Relaxed point defects in SiTeS (P21/c)

Each is one defect in a periodic cell, named by the atoms that it adds and removes. Nearby atoms may have rearranged, and its site needn't be the most stable one. Unless it was free, the lattice is the bulk crystal's, which may come from another functional.

One interstitial Rh atom (RhS16Si16Te16, charge +3), loosely relaxed in r2SCAN+rVV10:
49
Lattice="5.2319 -7.6883 5.7014 5.2319 7.6883 5.7014 -4.3938 0 12.5922" pbc="T T T"
Te 0.857 0.903 3.307
Te 3.488 -3.936 4.621
Si 4.686 -1.007 5.154
Te 3.249 4.781 5.565
S 3.921 0.879 5.747
Rh 4.974 -2.993 6.282
S -0.833 -0.842 6.307
Si 5.839 -6.698 6.522
Si 5.931 1.029 6.54
Si 3.537 -2.712 8.094
Si 3.463 4.894 8.092
Te 2.187 -0.714 8.715
S 5.612 -2.834 8.783
S 2.789 2.981 8.816
S 2.809 -4.577 8.867
S 5.464 4.834 8.89
Te 6.134 0.888 9.04
Te -1.146 0.95 9.548
Si 4.819 -4.716 9.602
Si 4.767 2.935 9.619
Si 2.422 -0.912 11.248
S 9.073 1.003 11.394
Te 1.01 -2.933 11.844
Te 1.117 4.75 11.836
S 4.407 -0.911 12.034
Te 5.05 -4.569 12.102
S 1.726 0.943 12.057
Te 5.049 3.043 12.125
S -3.073 -0.82 12.561
Si 3.737 -6.623 12.714
Si 3.741 0.979 12.818
Si 1.268 -2.914 14.318
Si 1.292 4.829 14.348
Te 7.375 -0.763 14.407
S 0.711 -4.903 15.081
S 0.579 2.955 15.123
S 3.216 -2.783 15.164
S 3.274 4.802 15.16
Te 3.875 0.848 15.339
Te -0.547 -1.387 15.355
Si 2.747 -4.755 15.88
Si 2.57 2.919 15.912
Si 7.629 -0.874 16.917
S 6.969 1.038 17.664
S 2.355 -0.804 18.255
Te 2.768 -4.604 18.443
Te 2.756 3.078 18.434
Te 5.186 -0.807 20.644
Si 5.398 -0.92 23.132

One interstitial Rh atom (RhS16Si16Te16, charge +1), loosely relaxed in r2SCAN+rVV10:
49
Lattice="5.2319 -7.6883 5.7014 5.2319 7.6883 5.7014 -4.3938 0 12.5922" pbc="T T T"
Te 0.927 0.879 3.235
Te 3.299 -2.989 5.469
Te 3.185 4.689 5.518
S 3.876 0.945 5.622
S -0.684 -0.85 6.2
Si 5.874 -6.7 6.439
Si 5.849 1.001 6.46
Si -1.522 0.976 6.987
Si 3.482 -2.908 7.984
Si 3.427 4.788 8.034
Te 2.075 -0.944 8.624
S 2.827 -4.795 8.768
S 5.468 -2.897 8.796
S 5.42 4.814 8.808
S 2.742 2.959 8.949
Te 6.018 0.845 8.974
Te -1.39 0.863 9.475
Si 4.817 -4.791 9.571
Si 4.779 2.934 9.631
Si 9.731 -0.941 10.639
Si 2.128 -1.184 11.107
Si 2.58 6.684 11.118
S 9.089 0.957 11.392
Te 1.009 -3.291 11.822
S 1.166 0.602 11.801
Te 1.446 4.502 11.927
Te 4.968 -4.63 12.089
S 4.027 -0.866 12.073
Te 5.232 2.823 12.107
S -3.119 -0.92 12.567
Si 3.079 0.955 12.642
Rh 3.032 3.005 13.525
Si 1.223 -2.926 14.316
Te 7.336 -0.879 14.37
Si 1.356 4.983 14.443
Te -0.029 -0.841 14.947
S 0.916 2.907 14.947
S 3.233 -2.937 15.081
S 0.531 -4.774 15.158
Te 4.067 1.094 15.257
S 3.303 5.04 15.384
Si 2.549 -4.804 15.882
Si 2.756 3.039 16.112
Si 0.202 -0.934 17.454
S 6.93 0.757 17.635
S 2.21 -0.828 18.222
Te 2.845 -4.702 18.383
Te 2.721 3.12 18.604
Te 5.038 -0.854 20.708

One interstitial Rh atom (RhS16Si16Te16, charge -1), relaxed in r2SCAN+rVV10:
49
Lattice="5.2319 -7.6883 5.7014 5.2319 7.6883 5.7014 -4.3938 0 12.5922" pbc="T T T"
Si 0.636 0.966 0.799
Te 0.936 0.899 3.288
Te 2.819 -3.02 5.413
Te 3.231 4.693 5.59
S 3.942 0.798 5.681
S -0.846 -0.939 6.322
Rh 5.287 -2.736 6.441
Si 5.915 0.911 6.474
Si -1.502 0.97 7.065
Si 3.551 -2.853 7.898
Si 3.458 4.775 8.097
Te 2.177 -0.875 8.68
S 2.888 -4.703 8.837
S 5.469 4.739 8.841
S 5.601 -2.846 8.949
S 2.797 2.892 8.877
Te 6.119 0.829 8.997
Si 4.864 -4.73 9.622
Te -1.32 0.836 9.581
Si 4.807 2.853 9.642
Si 2.385 -0.987 11.17
S 9.116 0.926 11.399
Te 1.059 -3.006 11.828
S 1.683 0.895 11.949
Te 1.043 4.723 11.875
S 4.355 -0.956 12.034
Te 5.072 -4.704 12.156
Te 4.999 2.94 12.163
S -3.062 -0.937 12.657
Si 3.659 0.932 12.775
Si 1.275 -2.877 14.337
Te 7.384 -0.866 14.431
Si 1.263 4.798 14.39
Te 0.045 -0.847 15.049
S 0.575 -4.767 15.097
S 3.285 -2.96 15.105
S 0.594 2.895 15.121
S 3.257 4.763 15.171
Te 3.939 0.86 15.288
Si 2.565 -4.823 15.864
Si 2.584 2.868 15.934
Si 7.623 -0.953 16.939
Si 0.215 -1.161 17.575
S 6.967 0.952 17.672
S 2.41 -0.851 18.3
Te 2.766 -4.674 18.389
Te 2.765 3.017 18.435
Te 5.163 -0.877 20.754
Si 5.41 -0.972 23.261

One interstitial Rh atom (RhS16Si16Te16, atomic moments summing to 0.7 μB), loosely relaxed in r2SCAN+rVV10:
49
Lattice="5.2319 -7.6883 5.7014 5.2319 7.6883 5.7014 -4.3938 0 12.5922" pbc="T T T"
Te 0.937 0.853 3.307
Te 2.812 -2.95 5.484
S 4.004 0.818 5.611
Te 3.264 4.695 5.578
Rh 5.217 -2.718 6.389
S -0.849 -0.926 6.354
Si 5.823 -6.707 6.529
Si -1.515 0.979 7.088
Si 3.519 -2.916 7.995
Si 3.463 4.781 8.091
Te 2.219 -0.872 8.698
S 2.877 -4.781 8.849
S 5.471 4.723 8.846
S 5.579 -2.911 8.92
S 2.789 2.892 8.858
Te 6.122 0.821 8.991
Te -1.314 0.857 9.611
Si 4.789 2.841 9.636
Si 4.856 -4.797 9.656
Si 2.385 -0.995 11.196
S 9.081 0.939 11.421
Te 1.051 -3.03 11.791
S 1.691 0.895 11.949
Te 1.052 4.718 11.875
S 4.353 -0.982 12.056
Te 5.063 -4.69 12.173
Te 5.009 2.93 12.159
S -3.058 -0.867 12.629
Si 3.669 0.919 12.777
Si 1.273 -2.902 14.295
Te 7.393 -0.865 14.44
Si 1.268 4.806 14.39
Te 0.023 -0.858 14.968
S 0.568 -4.769 15.099
S 3.267 -2.943 15.101
S 0.589 2.91 15.135
S 3.258 4.769 15.185
Te 3.932 0.863 15.285
Si 2.555 -4.802 15.875
Si 2.583 2.871 15.934
Si 7.625 -0.949 16.951
Si 0.319 -1.097 17.453
S 6.961 0.956 17.685
S 2.425 -0.88 18.271
Te 2.72 -4.613 18.423
Te 2.817 2.994 18.441
Si 1.557 0.917 19.068
Te 5.172 -0.858 20.744
Si 5.401 -0.943 23.25

One interstitial Rh atom (RhS16Si16Te16, charge +2, atomic moments summing to 0.7 μB), loosely relaxed in r2SCAN+rVV10:
49
Lattice="5.2319 -7.6883 5.7014 5.2319 7.6883 5.7014 -4.3938 0 12.5922" pbc="T T T"
Te 0.91 0.936 3.289
Te 3.252 -3.611 4.673
Si 4.761 -1 5.186
Te 3.25 4.707 5.563
S 3.985 0.903 5.726
Rh 4.929 -2.959 6.332
S -0.83 -0.892 6.297
Si 5.836 -6.712 6.497
Si 5.987 1.076 6.524
Si -1.483 1.009 7.035
Si 3.543 -2.699 8.144
Si 3.432 4.861 8.076
Te 2.166 -0.707 8.707
S 2.837 -4.602 8.859
S 5.605 -2.825 8.858
S 2.76 2.973 8.863
S 5.433 4.833 8.868
Te 6.163 0.951 9.025
Si 4.837 -4.727 9.624
Te -1.151 0.918 9.56
Si 4.754 2.943 9.632
Si 2.384 -0.858 11.24
S 9.072 0.919 11.435
Te 0.981 -2.862 11.793
Te 1.059 4.753 11.835
S 4.376 -0.887 12.01
Te 5.058 -4.618 12.131
S 1.718 0.998 12.071
Te 5.079 3.037 12.14
S -3.047 -0.85 12.584
Si 3.739 1.008 12.809
Si 1.299 -2.991 14.269
Si 1.264 4.825 14.345
Te 7.365 -0.792 14.411
S 0.762 -4.97 14.884
S 3.234 -2.831 15.134
S 0.586 2.942 15.135
S 3.263 4.804 15.124
Te 3.894 0.883 15.322
Te -0.483 -1.43 15.368
Si 2.682 -4.804 15.827
Si 2.581 2.935 15.916
Si 7.629 -0.912 16.918
S 6.981 0.986 17.685
S 2.428 -0.745 18.259
Te 2.726 -4.614 18.387
Te 2.81 3.138 18.435
Te 5.178 -0.839 20.709
Si 5.401 -0.96 23.205
